Relaxed structures: Fddd Ag2SeO4(001) on P-3m1 PtS2(0001)

1 cell of Ag2SeO4(001) on 3 of PtS2(0001), with [1-10] along [1-100]; the film is strained by +3.4% and +2.7% in the plane and −2.7% along its normal. The learned potential PET-MAD placed the film on the substrate, for up to three pairs of terminations. DFT then relaxed up to 6 Å on each side of the interface, with the rest of the substrate held and the rest of the film rigid, and the same atoms of each slab alone.

The interface (14 Ag, 28 O, 15 Pt, 30 S and 7 Se atoms), relaxed in r2SCAN+rVV10:
94
Lattice="0 6.1594 0 -5.3342 -3.0797 0 0 0 60.48" pbc="T T F"
S -1.782 1.02 7.503
S -3.56 4.1 7.503
S -0.004 4.1 7.503
Pt -3.56 -0.008 8.74
Pt -1.782 3.072 8.74
Pt -0.004 6.152 8.74
S -3.56 2.048 9.953
S -0.004 2.048 9.953
S -1.782 5.128 9.953
S -3.556 -2.053 12.586
S -1.778 1.027 12.586
S 0 4.106 12.586
Pt -3.556 0 13.811
Pt 0 0 13.811
Pt -1.778 3.08 13.811
S -1.778 -1.027 15.036
S -3.556 2.053 15.036
S 0 2.053 15.036
S -3.556 -2.053 17.68
S -1.778 1.027 17.68
S 0 4.106 17.68
Pt -3.556 0 18.905
Pt 0 0 18.905
Pt -1.778 3.08 18.905
S -1.778 -1.027 20.13
S -3.556 2.053 20.13
S 0 2.053 20.13
S -3.556 -2.053 22.773
S -1.778 1.027 22.773
S 0 4.106 22.773
Pt -3.556 0 23.998
Pt 0 0 23.998
Pt -1.778 3.08 23.998
S -1.778 -1.027 25.223
S -3.556 2.053 25.223
S 0 2.053 25.223
S -1.774 0.994 27.893
S -3.574 4.092 27.908
S -0.021 4.115 27.895
Pt -3.566 -0.012 29.106
Pt -1.789 3.067 29.104
Pt -0.013 6.146 29.144
S -1.836 5.091 30.293
S -5.314 -1.031 30.376
S -3.547 2.066 30.384
O -1.676 0.627 32.433
O -0.321 4.351 32.474
Ag -4.893 -0.961 33.017
Ag -3.197 2.466 33.008
Se -1.185 -0.68 33.327
O -2.531 -1.412 33.994
O -0.108 -0.045 34.418
O -2.571 1.783 35.238
O -0.011 2.743 35.316
Ag -3 -0.673 36.222
Se -1.313 2.237 36.226
Ag -4.868 1.951 36.294
O -0.928 0.921 37.164
O -1.757 3.544 37.167
O -3.594 -0.62 38.455
O -4.422 2.004 38.453
Se -4.008 0.693 39.394
Ag -0.354 0.884 39.387
Ag -2.324 3.58 39.39
O -5.295 0.208 40.339
O -2.72 1.182 40.338
O -5.297 -2.872 41.568
O -2.721 4.261 41.569
Ag -2.33 0.499 42.518
Se -4.009 3.772 42.513
Ag -0.356 3.963 42.519
O -4.424 -1.076 43.454
O -3.595 2.461 43.452
O -1.755 0.465 44.741
O -0.927 4 44.743
Ag -4.991 -1.04 45.678
Ag -3.021 2.424 45.675
Se -1.34 5.313 45.681
O -2.628 -1.332 46.627
O -0.053 5.802 46.626
O -2.63 1.748 47.855
O -0.054 2.721 47.857
Ag -3.052 -0.649 48.846
Ag -4.967 2.033 48.845
Se -1.342 2.233 48.789
O -0.921 0.923 49.711
O -1.763 3.542 49.715
O -3.516 -0.619 51.128
O -4.506 2.004 51.126
Se -4.011 0.693 52.047
Ag -0.397 0.928 51.99
Ag -2.285 3.542 51.995
O -5.307 0.143 52.925
O -2.714 1.243 52.923

The strained slab of Fddd Ag2SeO4(001) alone (14 Ag, 28 O and 7 Se atoms), relaxed in r2SCAN+rVV10:
49
Lattice="0 6.1594 0 -5.3342 -3.0797 0 0 0 34.56" pbc="T T F"
O -1.767 0.393 6.943
O -0.912 3.911 6.868
Se -1.373 5.179 7.798
Ag -5.194 -1.093 7.864
Ag -3.524 1.443 7.884
O -0.015 5.649 8.695
O -2.67 -1.379 8.751
O -2.658 1.739 10.11
O -0.071 2.692 10.078
Ag -3.032 -0.708 10.976
Ag -5.041 2.065 10.994
Se -1.361 2.221 11.018
O -0.926 0.915 11.943
O -1.755 3.538 11.945
O -3.592 -0.625 13.233
O -4.42 1.999 13.231
Se -4.006 0.688 14.172
Ag -0.352 0.879 14.165
Ag -2.322 3.574 14.168
O -5.293 0.202 15.117
O -2.718 1.177 15.116
O -5.295 -2.877 16.346
O -2.719 4.256 16.347
Ag -2.328 0.493 17.297
Se -4.007 3.767 17.291
Ag -0.354 3.958 17.297
O -4.422 -1.081 18.232
O -3.593 2.455 18.23
O -1.753 0.459 19.519
O -0.925 3.994 19.521
Ag -4.989 -1.045 20.456
Ag -3.019 2.419 20.453
Se -1.339 5.307 20.459
O -2.626 -1.337 21.405
O -0.051 5.796 21.404
O -2.628 1.742 22.633
O -0.052 2.716 22.635
Ag -3.05 -0.655 23.624
Ag -4.965 2.027 23.623
Se -1.34 2.228 23.567
O -0.919 0.917 24.489
O -1.761 3.536 24.493
O -3.514 -0.625 25.906
O -4.505 1.998 25.904
Se -4.009 0.688 26.825
Ag -0.395 0.922 26.768
Ag -2.284 3.537 26.773
O -5.305 0.137 27.703
O -2.712 1.238 27.702
